Relaxed structures from a DFT study of F at the Σ13 (31-40)[0001] symmetric tilt grain boundary in hcp Ru

They can include metastable forms and reference structures, such as a clean host or a free molecule. Learned potentials proposed many of the starting structures, and made any amorphous part.

A periodic cell (1 F and 143 Ru atoms), relaxed in r2SCAN with the first 24 atoms held:
144
Lattice="8.5247 0 0 4.2623 9.7498 0 0 0 23.9904" pbc="T T T"
Ru 3.197 2.252 0.565
Ru 7.459 2.252 0.565
Ru 5.328 8.077 0.669
Ru 9.591 8.077 0.669
Ru 7.459 9.561 0.87
Ru 11.722 9.561 0.87
Ru 5.328 5.434 0.982
Ru 9.591 5.434 0.982
Ru 3.197 6.902 1.822
Ru 7.459 6.902 1.822
Ru 5.328 2.799 1.96
Ru 9.591 2.799 1.96
Ru 5.328 7.674 22.031
Ru 9.591 7.674 22.031
Ru 3.197 2.027 22.169
Ru 7.459 2.027 22.169
Ru 1.066 0.559 23.008
Ru 5.328 0.559 23.008
Ru 3.197 4.686 23.12
Ru 7.459 4.686 23.12
Ru 5.328 3.202 23.321
Ru 9.591 3.202 23.321
Ru 3.197 7.127 23.426
Ru 7.459 7.127 23.426
Ru 3.197 4.314 2.216
Ru 7.459 4.314 2.215
Ru 1.066 0.194 2.476
Ru 5.328 0.194 2.476
Ru 3.198 1.637 3.038
Ru 7.46 1.637 3.037
Ru 5.327 7.287 3.234
Ru 9.591 7.287 3.233
Ru 7.46 8.796 3.572
Ru 11.722 8.797 3.57
Ru 5.329 4.685 3.742
Ru 9.591 4.684 3.742
Ru 3.197 6.147 4.316
Ru 7.46 6.153 4.319
Ru 1.067 2.054 4.526
Ru 5.328 2.055 4.526
Ru 3.198 3.557 4.859
Ru 7.46 3.558 4.854
Ru 5.333 9.193 5.072
Ru 9.588 9.192 5.072
Ru 3.198 0.928 5.614
Ru 7.46 0.93 5.619
Ru 5.329 6.554 5.812
Ru 9.59 6.554 5.812
Ru 7.46 8.058 6.166
Ru 11.723 8.059 6.16
Ru 5.329 3.951 6.369
Ru 9.593 3.952 6.369
Ru 3.198 5.438 6.926
Ru 7.46 5.428 6.916
Ru 1.074 1.322 7.122
Ru 5.322 1.322 7.122
Ru 3.198 2.832 7.464
Ru 7.461 2.826 7.468
Ru 5.33 8.462 7.657
Ru 9.592 8.462 7.657
Ru 3.198 0.182 8.243
Ru 7.461 0.178 8.155
Ru 5.332 5.822 8.424
Ru 9.589 5.822 8.424
Ru 7.461 7.334 8.767
Ru 11.723 7.345 8.756
Ru 5.321 3.246 8.959
Ru 9.6 3.246 8.96
Ru 3.198 4.684 9.533
Ru 7.461 4.652 9.511
Ru 1.095 0.509 9.72
Ru 5.301 0.51 9.719
Ru 7.462 2.049 9.994
Ru 3.198 2.057 10.027
Ru 5.352 7.739 10.176
Ru 9.571 7.738 10.176
Ru 7.462 9.177 11.002
Ru 5.335 5.026 11.115
Ru 9.588 5.027 11.114
F 7.455 0.135 11.249
Ru 7.46 6.519 11.336
Ru 3.198 6.584 11.313
Ru 5.322 2.566 11.42
Ru 9.601 2.566 11.421
Ru 5.348 7.459 12.564
Ru 9.574 7.459 12.564
Ru 3.199 1.654 12.669
Ru 7.46 1.661 12.715
Ru 5.289 0.108 12.95
Ru 1.108 0.108 12.95
Ru 3.197 4.304 12.971
Ru 7.46 4.291 13.005
Ru 5.318 2.841 13.811
Ru 9.604 2.84 13.811
Ru 3.199 6.95 13.933
Ru 7.461 6.935 13.97
Ru 5.325 5.414 14.219
Ru 9.596 5.414 14.22
Ru 7.461 9.542 14.499
Ru 11.724 9.543 14.521
Ru 5.325 8.096 15.045
Ru 9.597 8.097 15.045
Ru 3.198 2.46 15.23
Ru 7.461 2.458 15.219
Ru 1.068 0.953 15.579
Ru 5.328 0.953 15.579
Ru 3.198 5.058 15.754
Ru 7.46 5.054 15.751
Ru 5.33 3.585 16.322
Ru 9.591 3.585 16.323
Ru 7.46 7.688 16.537
Ru 11.723 7.688 16.533
Ru 5.328 6.181 16.865
Ru 9.591 6.181 16.865
Ru 3.197 0.554 17.081
Ru 7.46 0.559 17.087
Ru 5.329 8.819 17.622
Ru 9.591 8.819 17.622
Ru 3.198 3.185 17.819
Ru 7.46 3.186 17.825
Ru 1.067 1.68 18.182
Ru 5.328 1.68 18.182
Ru 3.198 5.795 18.374
Ru 7.46 5.795 18.376
Ru 5.329 4.314 18.917
Ru 9.592 4.314 18.917
Ru 7.46 8.427 19.134
Ru 11.723 8.428 19.132
Ru 5.328 6.923 19.462
Ru 9.591 6.924 19.462
Ru 3.198 1.276 19.675
Ru 7.46 1.276 19.674
Ru 5.329 9.559 20.249
Ru 9.592 9.559 20.25
Ru 3.198 3.919 20.417
Ru 7.461 3.919 20.417
Ru 1.067 2.411 20.759
Ru 5.328 2.412 20.758
Ru 3.197 6.511 20.953
Ru 7.46 6.512 20.953
Ru 5.328 5.067 21.512
Ru 9.59 5.067 21.512
Ru 7.46 9.189 21.777
Ru 11.722 9.187 21.777

A slab (1 F and 143 Ru atoms, net moment 3.6 μB), relaxed in r2SCAN with the first 24 atoms held:
144
Lattice="8.5247 0 0 4.2623 9.7498 0 0 0 35.93" pbc="T T F"
Ru 5.33 7.684 16.009
Ru 9.592 7.684 16.009
Ru 3.198 2.045 16.14
Ru 7.461 2.045 16.14
Ru 1.067 0.569 16.972
Ru 5.33 0.569 16.972
Ru 3.198 4.705 17.089
Ru 7.461 4.705 17.089
Ru 5.33 3.214 17.297
Ru 9.592 3.214 17.297
Ru 3.198 7.139 17.406
Ru 7.461 7.139 17.406
Ru 3.198 2.265 18.526
Ru 7.461 2.265 18.526
Ru 5.33 8.091 18.634
Ru 9.592 8.091 18.634
Ru 7.461 9.581 18.842
Ru 11.723 9.581 18.842
Ru 5.33 5.447 18.957
Ru 9.592 5.447 18.957
Ru 3.198 6.922 19.791
Ru 7.461 6.922 19.791
Ru 5.33 2.812 19.922
Ru 9.592 2.812 19.922
Ru 5.328 7.522 6.499
Ru 9.59 7.522 6.499
Ru 3.197 1.688 6.699
Ru 7.46 1.689 6.699
Ru 1.067 0.05 7.059
Ru 5.329 0.05 7.059
Ru 3.198 4.258 7.246
Ru 7.46 4.259 7.246
Ru 5.329 2.835 7.648
Ru 9.591 2.835 7.648
Ru 3.196 6.953 7.861
Ru 7.459 6.953 7.861
Ru 5.329 5.445 8.272
Ru 9.592 5.445 8.272
Ru 7.46 9.543 8.493
Ru 11.722 9.543 8.493
Ru 5.328 8.072 8.981
Ru 9.591 8.072 8.981
Ru 3.198 2.462 9.141
Ru 7.46 2.462 9.141
Ru 1.067 0.969 9.568
Ru 5.329 0.969 9.568
Ru 3.198 5.079 9.763
Ru 7.461 5.079 9.763
Ru 5.329 3.585 10.223
Ru 9.591 3.585 10.223
Ru 7.46 7.689 10.482
Ru 11.723 7.689 10.482
Ru 5.329 6.186 10.864
Ru 9.592 6.186 10.864
Ru 3.197 0.563 11.078
Ru 7.46 0.563 11.078
Ru 5.329 8.827 11.577
Ru 9.591 8.827 11.577
Ru 3.198 3.193 11.771
Ru 7.46 3.193 11.771
Ru 1.067 1.683 12.152
Ru 5.329 1.683 12.152
Ru 3.198 5.81 12.366
Ru 7.46 5.81 12.367
Ru 5.329 4.322 12.872
Ru 9.591 4.323 12.872
Ru 7.46 8.441 13.09
Ru 11.722 8.441 13.09
Ru 5.329 6.936 13.441
Ru 9.591 6.936 13.441
Ru 3.198 1.294 13.648
Ru 7.46 1.294 13.648
Ru 5.329 9.572 14.221
Ru 9.591 9.572 14.221
Ru 3.198 3.932 14.377
Ru 7.46 3.932 14.377
Ru 1.067 2.425 14.729
Ru 5.33 2.425 14.73
Ru 3.198 6.528 14.93
Ru 7.46 6.528 14.93
Ru 5.329 5.077 15.479
Ru 9.592 5.077 15.479
Ru 7.461 9.2 15.752
Ru 11.723 9.199 15.752
Ru 3.197 4.327 20.183
Ru 7.461 4.327 20.183
Ru 1.067 0.204 20.452
Ru 5.329 0.206 20.452
Ru 3.198 1.655 21.001
Ru 7.461 1.655 21
Ru 5.33 7.302 21.203
Ru 9.593 7.296 21.203
Ru 7.461 8.809 21.558
Ru 11.721 8.809 21.555
Ru 5.329 4.697 21.711
Ru 9.592 4.695 21.721
Ru 3.198 6.165 22.284
Ru 7.46 6.165 22.282
Ru 1.067 2.063 22.491
Ru 5.329 2.063 22.49
Ru 3.195 3.567 22.844
Ru 7.463 3.567 22.844
Ru 5.33 9.199 23.055
Ru 9.592 9.198 23.061
Ru 3.195 0.938 23.559
Ru 7.463 0.937 23.558
Ru 5.329 6.563 23.777
Ru 9.591 6.56 23.764
Ru 7.461 8.068 24.151
Ru 11.725 8.068 24.157
Ru 9.591 3.942 24.385
Ru 5.324 3.952 24.357
Ru 7.465 5.441 24.849
Ru 3.195 5.437 24.852
Ru 1.067 1.313 25.079
Ru 5.329 1.313 25.057
Ru 3.19 2.815 25.468
Ru 7.467 2.815 25.467
Ru 9.591 8.447 25.704
Ru 5.329 8.472 25.714
Ru 3.204 0.204 26.154
Ru 7.457 0.207 26.152
Ru 5.332 5.832 26.355
Ru 9.595 5.833 26.383
Ru 3.207 7.328 26.784
Ru 7.448 7.321 26.788
Ru 5.332 3.212 26.945
Ru 9.592 3.211 27.001
Ru 3.182 4.67 27.442
Ru 7.449 4.67 27.409
Ru 5.329 0.557 27.648
Ru 1.069 0.585 27.658
Ru 3.237 2.057 28.038
Ru 7.421 2.058 28.033
Ru 5.35 7.717 28.273
Ru 9.602 7.687 28.264
Ru 11.713 9.168 28.646
Ru 7.472 9.147 28.652
Ru 5.319 4.931 28.872
Ru 9.582 5.048 28.882
Ru 3.25 6.6 29.235
Ru 7.426 6.601 29.286
Ru 5.33 2.605 29.419
F 8.514 5.437 30.659

A slab (1 F and 144 Ru atoms, net moment 2.5 μB), relaxed in r2SCAN with the first 24 atoms held:
145
Lattice="8.5247 0 0 4.2623 9.7498 0 0 0 35.93" pbc="T T F"
Ru 5.33 7.684 16.009
Ru 9.592 7.684 16.009
Ru 3.198 2.045 16.14
Ru 7.461 2.045 16.14
Ru 1.067 0.569 16.972
Ru 5.33 0.569 16.972
Ru 3.198 4.705 17.089
Ru 7.461 4.705 17.089
Ru 5.33 3.214 17.297
Ru 9.592 3.214 17.297
Ru 3.198 7.139 17.406
Ru 7.461 7.139 17.406
Ru 3.198 2.265 18.526
Ru 7.461 2.265 18.526
Ru 5.33 8.091 18.634
Ru 9.592 8.091 18.634
Ru 7.461 9.581 18.842
Ru 11.723 9.581 18.842
Ru 5.33 5.447 18.957
Ru 9.592 5.447 18.957
Ru 3.198 6.922 19.791
Ru 7.461 6.922 19.791
Ru 5.33 2.812 19.922
Ru 9.592 2.812 19.922
F 9.589 7.102 4.59
Ru 9.59 7.474 6.426
Ru 5.328 7.524 6.5
Ru 3.206 1.679 6.705
Ru 7.451 1.679 6.705
Ru 5.329 -0.001 7.047
Ru 1.066 0.055 7.059
Ru 3.201 4.254 7.244
Ru 7.457 4.254 7.244
Ru 5.329 2.835 7.646
Ru 9.591 2.842 7.649
Ru 3.178 6.966 7.858
Ru 7.478 6.966 7.858
Ru 5.329 5.449 8.271
Ru 9.592 5.46 8.256
Ru 7.467 9.544 8.497
Ru 11.714 9.544 8.496
Ru 5.328 8.071 8.976
Ru 9.591 8.098 9.027
Ru 3.2 2.466 9.141
Ru 7.458 2.466 9.14
Ru 1.067 0.967 9.562
Ru 5.329 0.963 9.555
Ru 3.195 5.08 9.754
Ru 7.464 5.08 9.754
Ru 5.329 3.59 10.225
Ru 9.591 3.583 10.22
Ru 7.457 7.689 10.479
Ru 11.726 7.689 10.479
Ru 5.329 6.182 10.86
Ru 9.592 6.184 10.858
Ru 3.198 0.564 11.078
Ru 7.46 0.564 11.078
Ru 5.329 8.829 11.578
Ru 9.591 8.826 11.589
Ru 3.197 3.194 11.77
Ru 7.461 3.194 11.77
Ru 1.067 1.684 12.15
Ru 5.329 1.685 12.151
Ru 3.198 5.811 12.365
Ru 7.461 5.81 12.365
Ru 5.329 4.322 12.87
Ru 9.591 4.321 12.873
Ru 7.458 8.439 13.093
Ru 11.725 8.439 13.093
Ru 5.329 6.936 13.44
Ru 9.591 6.935 13.441
Ru 3.197 1.293 13.647
Ru 7.461 1.293 13.647
Ru 5.329 9.571 14.218
Ru 9.592 9.568 14.213
Ru 3.198 3.931 14.376
Ru 7.46 3.931 14.376
Ru 1.067 2.425 14.729
Ru 5.33 2.424 14.728
Ru 3.198 6.527 14.93
Ru 7.461 6.527 14.93
Ru 5.329 5.076 15.478
Ru 9.592 5.076 15.479
Ru 7.461 9.2 15.749
Ru 11.722 9.2 15.749
Ru 3.198 4.327 20.178
Ru 7.46 4.327 20.178
Ru 1.067 0.205 20.452
Ru 5.329 0.205 20.452
Ru 3.198 1.656 21.001
Ru 7.46 1.655 21.001
Ru 5.33 7.302 21.201
Ru 9.592 7.302 21.202
Ru 7.46 8.809 21.555
Ru 11.723 8.809 21.555
Ru 5.329 4.699 21.71
Ru 9.592 4.699 21.71
Ru 3.198 6.171 22.283
Ru 7.46 6.171 22.283
Ru 1.067 2.063 22.49
Ru 5.329 2.064 22.49
Ru 3.198 3.568 22.841
Ru 7.46 3.568 22.841
Ru 5.329 9.2 23.059
Ru 9.591 9.2 23.059
Ru 3.198 0.937 23.565
Ru 7.46 0.938 23.565
Ru 5.329 6.56 23.779
Ru 9.592 6.56 23.78
Ru 7.46 8.07 24.16
Ru 11.722 8.07 24.16
Ru 5.329 3.954 24.354
Ru 9.591 3.954 24.354
Ru 3.198 5.44 24.853
Ru 7.46 5.44 24.853
Ru 1.067 1.313 25.067
Ru 5.329 1.313 25.067
Ru 3.198 2.816 25.449
Ru 7.46 2.816 25.449
Ru 5.329 8.462 25.708
Ru 9.591 8.462 25.708
Ru 3.198 0.206 26.168
Ru 7.461 0.206 26.168
Ru 5.329 5.846 26.363
Ru 9.591 5.846 26.363
Ru 7.46 7.339 26.79
Ru 11.723 7.339 26.79
Ru 5.329 3.2 26.95
Ru 9.591 3.2 26.95
Ru 3.197 4.67 27.437
Ru 7.46 4.67 27.438
Ru 1.067 0.572 27.659
Ru 5.329 0.572 27.659
Ru 3.196 2.08 28.07
Ru 7.459 2.08 28.07
Ru 5.329 7.712 28.283
Ru 9.591 7.712 28.283
Ru 7.46 9.136 28.685
Ru 11.722 9.136 28.685
Ru 5.329 4.928 28.872
Ru 9.591 4.928 28.872
Ru 3.197 6.566 29.232
Ru 7.46 6.566 29.232
Ru 5.328 2.65 29.432
Ru 9.591 2.65 29.432

A slab (1 F and 144 Ru atoms, net moment 3 μB), relaxed in r2SCAN with the first 24 atoms held:
145
Lattice="8.5247 0 0 4.2623 9.7498 0 0 0 35.93" pbc="T T F"
Ru 5.33 7.684 16.009
Ru 9.592 7.684 16.009
Ru 3.198 2.045 16.14
Ru 7.461 2.045 16.14
Ru 1.067 0.569 16.972
Ru 5.33 0.569 16.972
Ru 3.198 4.705 17.089
Ru 7.461 4.705 17.089
Ru 5.33 3.214 17.297
Ru 9.592 3.214 17.297
Ru 3.198 7.139 17.406
Ru 7.461 7.139 17.406
Ru 3.198 2.265 18.526
Ru 7.461 2.265 18.526
Ru 5.33 8.091 18.634
Ru 9.592 8.091 18.634
Ru 7.461 9.581 18.842
Ru 11.723 9.581 18.842
Ru 5.33 5.447 18.957
Ru 9.592 5.447 18.957
Ru 3.198 6.922 19.791
Ru 7.461 6.922 19.791
Ru 5.33 2.812 19.922
Ru 9.592 2.812 19.922
Ru 5.328 7.522 6.499
Ru 9.591 7.522 6.499
Ru 3.197 1.688 6.699
Ru 7.46 1.688 6.699
Ru 1.067 0.05 7.059
Ru 5.329 0.05 7.059
Ru 3.198 4.258 7.246
Ru 7.46 4.258 7.246
Ru 5.329 2.834 7.648
Ru 9.591 2.834 7.648
Ru 3.196 6.953 7.861
Ru 7.459 6.953 7.861
Ru 5.329 5.445 8.272
Ru 9.592 5.445 8.272
Ru 7.46 9.542 8.494
Ru 11.722 9.542 8.494
Ru 5.329 8.072 8.981
Ru 9.591 8.072 8.981
Ru 3.198 2.462 9.141
Ru 7.46 2.462 9.141
Ru 1.067 0.969 9.568
Ru 5.329 0.969 9.568
Ru 3.198 5.079 9.763
Ru 7.461 5.079 9.763
Ru 5.329 3.585 10.223
Ru 9.591 3.585 10.223
Ru 7.46 7.689 10.482
Ru 11.723 7.689 10.482
Ru 5.329 6.185 10.864
Ru 9.592 6.185 10.864
Ru 3.198 0.563 11.078
Ru 7.46 0.563 11.078
Ru 5.329 8.827 11.577
Ru 9.591 8.827 11.577
Ru 3.198 3.193 11.771
Ru 7.46 3.193 11.771
Ru 1.067 1.683 12.152
Ru 5.329 1.683 12.152
Ru 3.198 5.81 12.366
Ru 7.46 5.81 12.366
Ru 5.329 4.322 12.872
Ru 9.591 4.322 12.872
Ru 7.46 8.441 13.09
Ru 11.722 8.441 13.09
Ru 5.329 6.936 13.441
Ru 9.592 6.936 13.441
Ru 3.198 1.294 13.648
Ru 7.46 1.294 13.648
Ru 5.329 9.572 14.221
Ru 9.591 9.572 14.221
Ru 3.198 3.932 14.377
Ru 7.46 3.932 14.377
Ru 1.067 2.425 14.729
Ru 5.33 2.425 14.729
Ru 3.198 6.528 14.93
Ru 7.46 6.527 14.93
Ru 5.329 5.077 15.479
Ru 9.592 5.077 15.479
Ru 7.46 9.199 15.753
Ru 11.723 9.199 15.753
Ru 3.198 4.327 20.18
Ru 7.461 4.326 20.18
Ru 1.067 0.204 20.452
Ru 5.329 0.205 20.452
Ru 3.198 1.655 21.002
Ru 7.46 1.655 21.001
Ru 5.329 7.3 21.201
Ru 9.593 7.3 21.202
Ru 7.46 8.809 21.559
Ru 11.722 8.809 21.556
Ru 5.329 4.699 21.711
Ru 9.592 4.698 21.712
Ru 3.198 6.168 22.285
Ru 7.461 6.168 22.283
Ru 1.067 2.064 22.491
Ru 5.33 2.064 22.491
Ru 3.197 3.567 22.842
Ru 7.461 3.568 22.841
Ru 5.328 9.201 23.06
Ru 9.592 9.201 23.059
Ru 3.198 0.939 23.564
Ru 7.46 0.937 23.563
Ru 5.329 6.557 23.777
Ru 9.592 6.56 23.776
Ru 7.463 8.07 24.151
Ru 11.722 8.069 24.157
Ru 5.325 3.953 24.354
Ru 9.591 3.954 24.357
Ru 3.195 5.439 24.859
Ru 7.464 5.442 24.855
Ru 1.067 1.308 25.064
Ru 5.33 1.313 25.066
Ru 3.193 2.817 25.454
Ru 7.463 2.818 25.458
Ru 5.33 8.456 25.703
Ru 9.591 8.455 25.706
Ru 3.197 0.201 26.162
Ru 7.466 0.202 26.163
Ru 5.334 5.847 26.361
Ru 9.593 5.838 26.381
Ru 7.454 7.333 26.786
Ru 11.729 7.338 26.791
Ru 5.33 3.201 26.947
Ru 9.59 3.212 26.973
Ru 7.446 4.677 27.425
Ru 3.185 4.669 27.459
Ru 1.069 0.58 27.651
Ru 5.328 0.575 27.654
Ru 3.199 2.075 28.061
Ru 7.453 2.075 28.061
Ru 5.353 7.705 28.285
Ru 9.597 7.73 28.266
Ru 7.464 9.132 28.684
Ru 11.719 9.149 28.68
Ru 5.317 4.924 28.865
Ru 9.577 4.934 28.898
Ru 3.211 6.591 29.229
Ru 7.466 6.605 29.283
Ru 5.324 2.647 29.43
Ru 9.603 2.564 29.432
F 8.49 5.502 30.693

A slab (144 Ru atoms, net moment 2.6 μB), relaxed in r2SCAN with the first 24 atoms held:
144
Lattice="8.5247 0 0 4.2623 9.7498 0 0 0 35.93" pbc="T T F"
Ru 5.33 7.684 16.009
Ru 9.592 7.684 16.009
Ru 3.198 2.045 16.14
Ru 7.461 2.045 16.14
Ru 1.067 0.569 16.972
Ru 5.33 0.569 16.972
Ru 3.198 4.705 17.089
Ru 7.461 4.705 17.089
Ru 5.33 3.214 17.297
Ru 9.592 3.214 17.297
Ru 3.198 7.139 17.406
Ru 7.461 7.139 17.406
Ru 3.198 2.265 18.526
Ru 7.461 2.265 18.526
Ru 5.33 8.091 18.634
Ru 9.592 8.091 18.634
Ru 7.461 9.581 18.842
Ru 11.723 9.581 18.842
Ru 5.33 5.447 18.957
Ru 9.592 5.447 18.957
Ru 3.198 6.922 19.791
Ru 7.461 6.922 19.791
Ru 5.33 2.812 19.922
Ru 9.592 2.812 19.922
Ru 5.328 7.523 6.499
Ru 9.591 7.523 6.499
Ru 3.197 1.689 6.699
Ru 7.46 1.689 6.699
Ru 1.067 0.051 7.059
Ru 5.329 0.051 7.059
Ru 3.198 4.259 7.246
Ru 7.46 4.259 7.246
Ru 5.329 2.835 7.648
Ru 9.591 2.835 7.648
Ru 3.196 6.953 7.861
Ru 7.459 6.953 7.861
Ru 5.329 5.446 8.272
Ru 9.592 5.446 8.272
Ru 7.46 9.543 8.493
Ru 11.722 9.543 8.493
Ru 5.329 8.073 8.981
Ru 9.591 8.073 8.981
Ru 3.198 2.463 9.141
Ru 7.46 2.463 9.141
Ru 1.067 0.969 9.568
Ru 5.329 0.969 9.568
Ru 3.198 5.079 9.763
Ru 7.461 5.079 9.763
Ru 5.329 3.586 10.224
Ru 9.591 3.586 10.224
Ru 7.46 7.689 10.482
Ru 11.723 7.689 10.482
Ru 5.329 6.186 10.864
Ru 9.592 6.186 10.864
Ru 3.198 0.563 11.078
Ru 7.46 0.563 11.078
Ru 5.329 8.827 11.577
Ru 9.591 8.827 11.577
Ru 3.198 3.193 11.771
Ru 7.46 3.193 11.771
Ru 1.067 1.683 12.151
Ru 5.329 1.683 12.152
Ru 3.198 5.811 12.367
Ru 7.46 5.81 12.367
Ru 5.329 4.323 12.872
Ru 9.591 4.323 12.872
Ru 7.46 8.441 13.09
Ru 11.722 8.441 13.09
Ru 5.329 6.937 13.441
Ru 9.592 6.936 13.441
Ru 3.198 1.294 13.648
Ru 7.46 1.294 13.648
Ru 5.329 9.572 14.221
Ru 9.591 9.572 14.221
Ru 3.198 3.932 14.377
Ru 7.46 3.932 14.377
Ru 1.067 2.425 14.729
Ru 5.33 2.425 14.729
Ru 3.198 6.528 14.93
Ru 7.46 6.528 14.93
Ru 5.329 5.077 15.479
Ru 9.592 5.077 15.479
Ru 7.46 9.199 15.752
Ru 11.723 9.199 15.752
Ru 3.198 4.326 20.178
Ru 7.461 4.327 20.178
Ru 1.067 0.204 20.453
Ru 5.329 0.204 20.453
Ru 3.198 1.655 21.001
Ru 7.461 1.655 21.001
Ru 5.33 7.301 21.201
Ru 9.592 7.301 21.202
Ru 7.46 8.808 21.555
Ru 11.723 8.808 21.555
Ru 5.329 4.698 21.71
Ru 9.592 4.699 21.71
Ru 3.198 6.17 22.283
Ru 7.46 6.17 22.283
Ru 1.067 2.062 22.491
Ru 5.329 2.062 22.491
Ru 3.198 3.567 22.841
Ru 7.46 3.567 22.841
Ru 5.329 9.198 23.059
Ru 9.591 9.198 23.059
Ru 3.198 0.936 23.564
Ru 7.46 0.936 23.564
Ru 5.33 6.559 23.78
Ru 9.592 6.559 23.779
Ru 7.46 8.069 24.16
Ru 11.723 8.069 24.16
Ru 5.329 3.953 24.354
Ru 9.591 3.953 24.354
Ru 3.198 5.439 24.853
Ru 7.46 5.439 24.853
Ru 1.067 1.312 25.067
Ru 5.33 1.311 25.067
Ru 3.198 2.814 25.45
Ru 7.461 2.814 25.449
Ru 5.329 8.461 25.708
Ru 9.591 8.46 25.707
Ru 3.199 0.204 26.168
Ru 7.461 0.204 26.168
Ru 5.329 5.844 26.363
Ru 9.592 5.844 26.363
Ru 7.461 7.337 26.79
Ru 11.723 7.337 26.79
Ru 5.329 3.198 26.95
Ru 9.591 3.198 26.95
Ru 3.198 4.668 27.437
Ru 7.46 4.668 27.437
Ru 1.067 0.571 27.659
Ru 5.33 0.571 27.659
Ru 3.197 2.078 28.07
Ru 7.459 2.078 28.07
Ru 5.329 7.71 28.283
Ru 9.592 7.71 28.283
Ru 7.46 9.134 28.685
Ru 11.723 9.134 28.685
Ru 5.33 4.926 28.872
Ru 9.592 4.926 28.872
Ru 3.198 6.564 29.232
Ru 7.461 6.563 29.232
Ru 5.329 2.648 29.432
Ru 9.589 2.648 29.433
